Relaxed structures: amorphous Ge42Sb24Se23Te11

A learned potential made each cell by melting and quenching, and DFT then relaxed it at 0 K.

A cell of the glass, with its volume free (Ge42Sb24Se23Te11), relaxed in r2SCAN+rVV10:
100
Lattice="14.1754 0 0 0 14.1754 0 0 0 14.1754" pbc="T T T"
Ge 13.336 0.083 0.575
Sb 2.207 3.321 0.655
Se 8.052 9.856 0.66
Sb 6.092 12.808 0.722
Se 10.945 0.795 0.858
Te 3.785 0.239 0.989
Sb 13.638 9.257 1.051
Te 1.608 6.087 1.245
Sb 9.289 7.672 1.343
Ge 7.549 2.945 1.585
Sb 11.689 11.36 1.696
Se 5.314 3.864 1.819
Ge 11.823 4.622 1.927
Ge 3.769 9.293 2.204
Te 1.562 11.075 2.329
Ge 7.218 0.449 2.377
Ge 11.795 2.207 2.564
Ge 9.355 4.417 2.885
Ge 13.719 5.915 2.926
Ge 5.614 11.115 2.879
Se 6.356 7.39 2.962
Ge 10.807 9.185 2.968
Ge 1.435 2.727 3.195
Ge 4.885 0.563 3.355
Te 13.843 0.71 3.351
Se 8.886 13.198 3.395
Ge 5.327 5.314 3.693
Ge 12.909 8.068 3.75
Se 9.873 2.284 4.063
Ge 0.597 9.674 4.448
Se 4.433 12.638 4.408
Ge 0.735 4.646 4.648
Ge 7.513 11.505 4.578
Te 3.401 2.182 4.802
Ge 3.05 5.716 4.793
Te 2.936 8.414 4.78
Ge 9.327 9.693 4.833
Ge 7.818 7.748 4.887
Ge 8.68 5.412 5.229
Se 12.211 11.663 5.234
Se 6.587 4.197 5.362
Se 11.987 6.747 5.658
Sb 1.608 13.056 6.209
Ge 10.315 3.638 6.318
Se 6.064 8.614 6.258
Ge 14.082 10.924 6.622
Ge 10.593 12.863 6.694
Sb 14.022 3.396 6.929
Sb 10.956 8.951 6.892
Sb 7.514 13.283 6.88
Te 3.975 5.341 7.291
Sb 3.529 11.231 7.26
Se 8.382 3.081 7.732
Se 12.015 0.427 7.794
Sb 4.506 1.603 7.928
Sb 0.133 7.827 8.101
Ge 5.122 13.187 8.058
Sb 1.684 0.992 8.22
Te 9.114 7.266 8.338
Ge 7.253 9.095 8.26
Sb 1.451 5.227 8.43
Sb 11.828 4.715 8.529
Se 10.488 11.276 8.654
Ge 8.121 11.389 8.703
Ge 8.212 0.975 8.869
Ge 2.091 10.907 9.461
Sb 13.792 11.952 9.522
Ge 10.593 0.886 9.679
Se 2.016 8.522 9.83
Se 5.479 8.75 9.78
Se 6.425 4.531 10.119
Sb 12.38 7.009 10.14
Sb 6.009 1.867 10.398
Ge 11.719 2.901 10.474
Se 5.438 12.92 10.54
Ge 0.773 14.172 10.544
Ge 4.183 5.657 10.839
Ge 1.187 4.023 10.895
Ge 7.444 11.523 11.1
Ge 13.893 2.096 11.411
Ge 3.445 11.71 11.39
Se 11.154 13.601 11.542
Se 3.322 3.423 11.656
Sb 10.843 9.704 11.771
Ge 6.755 9.147 11.906
Sb 13.388 11.042 12.218
Se 9.186 5.659 12.347
Sb 14.12 6.083 12.251
Se 2.212 13.512 12.386
Ge 7.006 4.749 12.48
Sb 10.338 3.341 12.714
Sb 8.766 13.31 12.702
Sb 1.031 8.933 12.757
Te 4.488 10.111 13.169
Te 5.234 6.431 13.263
Se 7.05 2.516 13.388
Te 11.492 7.75 13.712
Ge 12.546 4.32 13.764
Ge 14.054 2.383 13.886
Ge 9.879 11.124 13.874

A cell of the glass, with its volume free (Ge42Sb24Se23Te11), relaxed in r2SCAN+rVV10:
100
Lattice="14.1606 0 0 0 14.1606 0 0 0 14.1606" pbc="T T T"
Ge 11.561 9.072 0.07
Sb 3.091 4.042 0.181
Se 8.333 5.589 0.188
Ge 9.408 12.426 0.201
Se 0.587 12.169 0.34
Ge 4.652 9.57 0.415
Te 0.116 4.142 0.463
Sb 10.753 4.797 0.844
Ge 8.124 2.021 0.979
Se 2.288 0.965 1.256
Se 2.394 9.367 1.384
Sb 11.425 11.301 1.548
Ge 2.636 12.767 1.473
Ge 11.709 7.176 1.632
Ge 7.674 9.331 1.689
Te 12.079 1.145 1.881
Se 8.051 13.673 1.865
Se 5.191 6.291 2.108
Ge 7.506 6.844 2.063
Sb 0.024 6.909 2.562
Se 5.589 9.999 2.766
Ge 9.578 10.083 3.012
Ge 4.824 1.74 3.155
Sb 0.037 2.788 3.166
Se 7.133 2.902 3.22
Sb 10.44 4.072 3.618
Ge 10.505 7.917 3.648
Ge 4.153 7.975 3.573
Sb 13.954 9.655 3.611
Se 3.041 12.13 3.737
Ge 9.706 13.96 3.818
Ge 12.95 5.031 4.129
Te 3.227 3.699 4.276
Sb 8.677 6.203 4.397
Sb 1.536 14.095 4.723
Ge 9.18 11.667 4.817
Ge 7.896 1.219 4.892
Sb 13.013 12.981 4.944
Se 5.583 0.449 5.329
Ge 12.026 8.869 5.264
Sb 6.68 11.273 5.648
Te 12.678 1.55 5.731
Te 1.443 9.172 5.848
Ge 5.405 7.764 5.986
Se 7.611 8.818 6.008
Ge 10.756 10.607 6.49
Se 8.827 2.604 6.61
Ge 13.504 5.242 6.576
Ge 13.596 7.718 6.776
Ge 3.543 3.448 6.92
Sb 5.607 5.227 7.127
Se 2.022 14.026 7.28
Ge 5.145 1.538 7.515
Te 11.004 5.289 7.46
Ge 12.314 12.223 7.453
Te 7.832 12.844 7.71
Ge 0.318 1.581 7.822
Ge 1.238 4.098 7.983
Ge 7.032 3.089 8.087
Se 3.605 10.686 8.128
Ge 5.142 8.875 8.27
Sb 11.011 0.259 8.475
Sb 2.164 6.756 8.477
Sb 10.147 8.974 8.535
Ge 12.791 8.691 8.872
Sb 0.014 10.985 8.983
Ge 5.782 13.768 9.046
Sb 4.734 6.551 9.555
Se 13.184 0.718 9.754
Ge 10.428 5.109 10.029
Ge 4.704 11.761 10.004
Se 8.234 5.988 10.153
Te 6.668 10.006 10.168
Se 4.252 3.304 10.423
Se 0.407 3.963 10.379
Ge 7.697 3.533 10.563
Ge 9.522 13.365 10.618
Se 10.063 2.9 10.804
Sb 10.319 10.73 10.797
Ge 1.201 6.211 10.857
Ge 13.299 7.53 10.965
Te 7.17 0.325 11.156
Te 2.153 0.213 11.337
Sb 13.006 11.606 11.527
Ge 2.307 2.846 11.833
Se 11.71 5.974 11.839
Se 3.12 9.214 11.751
Ge 3.009 11.755 11.906
Sb 5.054 7.188 12.462
Sb 5.656 4.005 12.588
Sb 9.531 8.556 12.564
Ge 13.481 9.228 12.708
Se 10.267 14.123 12.876
Ge 2.58 6.265 12.958
Sb 7.659 10.54 13.446
Sb 12.839 1.922 13.454
Ge 1.554 8.46 13.512
Ge 0.795 0.245 13.622
Te 4.697 12.295 14.004
Se 5.836 1.866 14.15

A cell of the glass, with its volume free (Ge42Sb24Se23Te11), relaxed in r2SCAN+rVV10:
100
Lattice="14.1947 0 0 0 14.1947 0 0 0 14.1947" pbc="T T T"
Ge 10.92 11.757 0.137
Ge 2.15 10.254 0.195
Se 13.19 12.733 0.271
Sb 11.312 1.497 0.469
Se 3.986 2.34 0.452
Se 4.936 5.992 0.519
Ge 1.278 6.905 0.539
Se 8.628 7.164 0.537
Te 12.827 6.52 0.718
Ge 2.686 12.499 0.936
Ge 5.803 3.787 1.343
Ge 13.888 4.227 1.649
Se 2.008 4.961 1.711
Ge 8.199 9.273 1.689
Te 5.07 13.28 1.7
Te 9.304 13.374 1.674
Te 10.371 3.731 2.044
Se 2.048 8.651 1.974
Te 5.579 9.157 1.953
Se 12.042 9.891 2.205
Se 0.865 0.881 2.545
Ge 12.729 1.197 2.746
Ge 1.093 12.685 2.805
Sb 13.26 7.861 3.295
Ge 13.137 11.544 3.574
Sb 5.681 11.339 3.723
Se 7.157 1.606 3.794
Sb 8.647 11.442 3.823
Sb 12.553 3.611 3.879
Ge 6.201 3.943 3.9
Se 4.71 6.809 4.273
Se 11.09 6.778 4.258
Sb 11.598 13.628 4.345
Se 2.645 12.931 4.632
Ge 9.473 1.483 4.778
Se 3.997 3.168 4.763
Se 1.151 5.606 4.991
Sb 7.867 8.437 5.547
Sb 5.593 0.164 5.746
Ge 3.472 5.322 5.687
Sb 8.154 5.525 5.787
Sb 1.965 9.038 5.919
Sb 13.425 10.167 5.881
Sb 8.322 13.386 6.041
Ge 13.158 0.057 6.443
Sb 5.078 8.362 6.354
Te 1.017 1.779 6.509
Ge 11.987 6.498 6.487
Ge 2.282 11.601 6.547
Ge 0.095 5.799 7.135
Sb 9.366 2.466 7.351
Ge 10.255 5.039 7.407
Ge 11.621 8.78 7.352
Ge 0.076 12.272 7.402
Ge 9.216 9.411 7.632
Ge 5.5 2.082 7.738
Te 6.398 4.722 7.938
Te 4.238 12.658 7.915
Ge 4.049 6.164 8.021
Ge 9.056 11.855 8.234
Sb 11.607 1.014 8.409
Ge 0.097 3.576 8.43
Sb 1.283 7.839 8.512
Ge 1.801 0.171 8.622
Ge 3.424 1.98 9.224
Se 2.359 4.125 9.328
Ge 13.352 11.562 9.543
Ge 11.104 12.761 9.504
Se 6.928 1.274 9.614
Sb 12.97 8.903 9.634
Sb 6.801 12.26 9.744
Te 10.559 5.71 9.923
Sb 8.536 8.043 9.856
Se 6.185 9.567 9.961
Ge 8.796 3.452 10.269
Ge 12.286 3.125 10.399
Se 2.648 10.502 10.495
Te 13.937 0.913 10.691
Ge 5.05 1.851 11.134
Se 5.204 4.375 11.289
Ge 0.821 11.839 11.45
Se 10.227 2.037 11.591
Ge 10.391 12.264 11.828
Sb 10.105 9.469 11.919
Se 4.348 13.216 12.064
Ge 7.481 4.657 12.153
Te 1.841 7.123 12.172
Se 13.211 4.569 12.289
Ge 5.843 9.033 12.341
Sb 7.913 13.083 12.286
Ge 3.321 9.302 12.464
Sb 1.579 1.93 12.574
Ge 2.143 13.523 12.901
Ge 3.402 4.455 13.19
Ge 6.772 6.787 13.253
Ge 5.697 0.825 13.381
Sb 13.854 10.399 13.367
Sb 7.834 10.458 13.402
Ge 13.554 2.794 13.835
Se 7.672 3.237 14.106

A cell of the glass, with its volume free (Ge42Sb24Se23Te11), relaxed in r2SCAN+rVV10:
100
Lattice="14.1627 0 0 0 14.1627 0 0 0 14.1627" pbc="T T T"
Ge 13.931 11.655 0.094
Ge 7.602 12.718 0.119
Ge 9.609 4.175 0.262
Se 5.245 7.325 0.378
Ge 5.374 1.94 0.49
Ge 9.883 11.937 0.687
Ge 11.653 5.443 0.782
Ge 9.712 1.817 0.883
Ge 3.923 12.728 1.022
Ge 12.084 13.068 1.009
Ge 13.506 3.889 1.1
Ge 6.003 11.288 1.39
Se 5.592 4.115 1.53
Ge 7.339 7.438 1.497
Ge 1.453 5.068 1.647
Te 1.1 7.638 1.646
Ge 7.811 4.963 1.763
Sb 11.741 8.813 1.89
Sb 1.66 11.35 1.947
Se 4.37 0.597 2.272
Ge 9.678 10.391 2.629
Ge 7.311 9.606 2.777
Se 12.875 2.488 2.905
Se 11.196 6.502 2.911
Sb 1.191 1.553 2.959
Se 7.903 0.001 3.439
Ge 9.889 1.448 3.383
Sb 12.126 13.61 3.609
Se 13.282 9.694 3.824
Ge 6.628 2.039 3.96
Te 2.612 5.043 4.03
Te 8.649 4.016 4.056
Sb 0.791 13.105 4.116
Ge 0.241 7.446 4.286
Te 3.578 10.123 4.429
Sb 10.234 11.819 4.809
Ge 6.081 9.639 4.932
Ge 1.4 3.014 5.198
Se 9.869 8.478 5.508
Se 3.943 0.208 5.847
Ge 1.7 8.969 6.029
Ge 11.941 9.97 6.031
Sb 11.92 2.066 6.3
Se 6.383 7.735 6.337
Sb 7.22 11.659 6.263
Se 13.691 4.006 6.373
Ge 7.049 2.182 6.455
Te 5.064 4.039 6.652
Sb 10.839 6.137 6.657
Ge 3.093 2.242 6.843
Se 0.675 11.155 6.96
Se 13.622 0.308 7.144
Te 13.157 7.471 7.385
Sb 8.271 9.194 7.5
Se 8.701 3.64 7.684
Ge 4.676 13.446 7.947
Se 5.195 11.172 7.971
Ge 2.098 5.428 8.31
Te 2.761 8.077 8.273
Ge 6.541 0.81 8.413
Se 8.578 13.708 8.502
Te 10.918 10.744 8.772
Sb 11.029 2.927 8.982
Se 9.807 6.697 8.978
Ge 13.569 11.063 9.024
Sb 6.472 4.909 9.116
Ge 2.34 1.762 9.21
Se 2.672 13.556 9.233
Sb 13.824 1.489 9.478
Ge 11.758 8.237 9.636
Se 0.159 5.105 9.888
Ge 9.715 0.841 10.189
Ge 6.183 2.449 10.208
Te 3.825 5.385 10.444
Ge 13.46 13.175 10.472
Sb 0.543 9.261 10.709
Ge 3.842 2.784 10.91
Te 6.225 9.704 11.385
Sb 2.863 11.335 11.389
Sb 8.584 8.022 11.64
Ge 11.262 13.643 11.578
Ge 8.036 1.922 11.718
Sb 7.159 12.434 11.673
Sb 9.336 4.295 11.785
Se 7.17 5.802 11.919
Sb 0.684 6.523 11.965
Te 10.3 11.206 12.266
Ge 0.826 12.796 12.335
Sb 12.066 6.53 12.556
Sb 4.508 13.434 12.625
Sb 13.533 2.523 12.946
Sb 12.771 9.553 12.904
Ge 3.323 2.468 13.294
Se 2.854 9.652 13.41
Ge 11.585 0.827 13.709
Se 2.731 4.785 13.76
Ge 5.186 9.596 13.896
Sb 1.417 0.724 13.966
Ge 7.608 1.014 14.02
Se 9.153 8.099 14.158

A cell of the glass, with its volume free (Ge42Sb24Se23Te11), relaxed in r2SCAN+rVV10:
100
Lattice="14.1675 0 0 0 14.1675 0 0 0 14.1675" pbc="T T T"
Ge 8.309 2.85 0.02
Sb 13.649 10.296 0.028
Se 8.627 0.486 0.051
Ge 3.663 0.95 0.257
Sb 5.748 9.191 0.278
Ge 5.121 5.068 0.561
Ge 9.324 7.432 0.611
Te 12.138 2.427 0.837
Ge 10.854 14.094 1.294
Te 2.685 4.703 1.471
Se 0.683 13.936 1.749
Sb 0.619 8.224 1.919
Ge 7.475 8.051 2.042
Sb 4.636 11.742 2.201
Ge 13.839 11.824 2.183
Sb 7.541 11.996 2.151
Ge 8.05 3.501 2.348
Sb 10.967 6.044 2.261
Ge 6.745 5.659 2.394
Ge 10.637 10.065 2.506
Se 6.258 1.957 2.878
Ge 12.268 8.287 3.056
Ge 12.213 2.746 3.433
Se 13.788 4.553 3.38
Se 11.741 12.035 3.387
Te 1.413 10.459 3.523
Ge 7.404 0.014 3.762
Ge 9.823 3.194 4.046
Ge 3.275 4.848 3.999
Sb 8.369 9.818 3.96
Sb 3.659 13.915 4.018
Ge 5.587 5.562 4.545
Se 4.805 9.408 4.534
Se 9.477 0.817 4.564
Se 13.262 0.962 4.672
Sb 9.649 5.789 4.892
Se 1.779 6.685 5.026
Se 2.838 2.851 5.139
Ge 5.846 13.343 5.461
Ge 13.988 5.283 5.623
Te 12.166 8.895 5.635
Ge 5.233 7.537 5.938
Se 6.464 3.909 6.051
Ge 2.508 12.724 6.153
Ge 11.859 6.433 6.276
Ge 5.848 10.9 6.29
Se 9.186 11.873 6.252
Se 0.183 12.184 6.35
Ge 13.308 1.745 6.946
Ge 3.181 6.52 7.089
Te 10.676 2.414 7.198
Se 5.927 0.607 7.419
Ge 0.546 3.75 7.393
Sb 7.385 8.077 7.397
Se 3.591 10.911 7.415
Sb 3.206 3.789 7.661
Ge 7.522 5.35 7.728
Sb 11.227 12.264 7.887
Te 2.627 0.428 8.072
Ge 0.119 13.888 8.056
Ge 7.891 11.03 8.262
Ge 9.807 0.267 8.581
Se 1.849 7.892 8.554
Ge 9.636 4.37 8.67
Ge 11.508 6.006 8.713
Ge 7.451 13.481 8.753
Ge 13.606 4.843 9.248
Ge 3.635 12.096 9.694
Se 6.403 5.18 9.841
Sb 5.582 8.134 9.754
Se 9.992 11.241 9.896
Ge 1.104 6.346 10.227
Te 13.534 12.996 10.377
Sb 6.175 2.521 10.505
Se 5.46 10.606 10.513
Ge 8.817 3.068 10.633
Sb 1.232 10.834 10.55
Se 10.331 1.117 10.808
Sb 11.37 7.517 10.904
Sb 8.33 8.237 10.923
Te 2.942 4.696 10.992
Se 6.811 13.951 11.03
Te 13.237 3.026 11.064
Te 2.575 0.9 11.955
Sb 0.092 8.026 11.997
Ge 9.062 13.307 12.015
Ge 11.735 5.156 12.229
Ge 9.407 4.368 12.619
Ge 1.349 3.243 12.664
Sb 5.318 6.876 12.799
Sb 7.831 10.435 12.837
Ge 8.075 6.425 12.874
Sb 2.006 11.469 13.25
Sb 5.749 2.727 13.446
Se 11.92 12.893 13.511
Sb 2.647 8.725 13.73
Ge 13.747 0.434 13.753
Te 13.457 6.03 14.018
Sb 10.399 9.745 14.018
Se 4.859 12.991 14.062

A cell of the glass, with its volume free (Ge42Sb24Se23Te11), relaxed in r2SCAN+rVV10:
100
Lattice="14.1748 0 0 0 14.1748 0 0 0 14.1748" pbc="T T T"
Sb 12.591 0.714 0.178
Te 3.594 5.694 0.249
Ge 10.168 6.301 0.453
Ge 12.222 10.464 0.507
Se 6.108 10.671 0.472
Ge 10.445 2.299 0.639
Ge 4.932 12.849 0.92
Ge 10.18 11.805 1.116
Se 3.607 1.603 1.307
Ge 2.497 11.214 1.383
Ge 8.332 1.454 1.696
Ge 13.314 4.431 1.778
Se 7.149 3.521 1.863
Ge 10.853 4.397 1.915
Sb 11.396 8.257 1.885
Sb 14.056 11.776 2.006
Sb 6.492 6.695 2.234
Se 3.182 8.914 2.16
Sb 8.969 9.715 2.266
Ge 2.573 5.224 2.615
Se 0.423 6.293 2.602
Se 14.121 2.366 2.682
Sb 5.853 9.495 2.742
Ge 2.289 2.774 2.906
Sb 11.119 13.61 2.937
Se 5.246 13.323 3.436
Ge 3.184 12.172 3.782
Sb 8.602 0.236 4.082
Ge 10.017 4.413 4.307
Se 13.534 10.714 4.343
Ge 2.099 8.534 4.43
Ge 12.543 7.831 4.563
Te 3.777 6.324 4.725
Sb 7.904 6.068 4.768
Ge 9.686 10.215 4.782
Ge 11.49 11.917 4.934
Sb 3.481 1.685 5.049
Te 6.31 3.516 5.039
Se 1.769 13.689 5.243
Te 12.354 5.089 5.368
Ge 9.797 2.209 5.493
Te 3.936 10.296 5.532
Se 10.301 8.069 5.652
Se 7.726 10.308 6.128
Te 12.214 1.47 6.303
Se 1.647 3.014 6.398
Sb 6.963 12.746 6.616
Se 0.698 6.774 6.846
Ge 11.625 13.181 7.06
Ge 2.757 5.288 7.164
Ge 2.507 13.114 7.61
Ge 8.782 2.736 7.745
Se 13.222 9.602 7.801
Se 4.324 0.571 7.891
Sb 6.24 3.61 7.875
Ge 9.298 13.158 7.92
Ge 12.69 5.848 7.961
Sb 7.514 6.232 8.034
Te 5.044 7.814 7.985
Ge 3.333 10.714 8.203
Ge 1.383 8.664 8.447
Ge 2.646 2.35 8.692
Se 10.061 4.697 8.732
Se 5.772 11.607 8.732
Ge 13.335 12.132 8.714
Sb 0.757 0.304 9.122
Ge 11.981 8.062 9.166
Sb 9.415 8.866 9.231
Se 9.134 0.959 9.306
Se 14.068 4.357 9.259
Ge 9.668 11.498 9.715
Ge 5.814 13.842 10.028
Sb 12.392 2.538 10.218
Ge 5.269 7.127 10.513
Se 7.467 6.234 10.755
Sb 1.292 7.051 10.801
Te 1.324 10.788 10.763
Ge 11.857 11.949 10.781
Te 3.831 5.03 10.875
Ge 10.705 4.365 11.138
Ge 13.024 7.9 11.432
Te 7.736 11.721 11.492
Sb 1.664 13.472 11.708
Te 1.846 2.446 11.936
Se 4.227 13.284 11.878
Se 4.984 8.915 12.045
Sb 11.036 14.165 12.021
Sb 5.667 2.994 12.055
Sb 9.544 8.738 12.128
Ge 11.155 6.533 12.335
Ge 11.981 9.981 12.266
Sb 9.103 2.733 12.501
Sb 2.453 9.009 12.624
Ge 13.533 2.62 12.69
Ge 9.041 12.984 13.383
Se 13.729 4.811 13.625
Ge 3.618 3.162 13.719
Ge 7.365 4.349 13.705
Sb 6.954 0.336 13.949
Ge 7.744 6.838 13.983
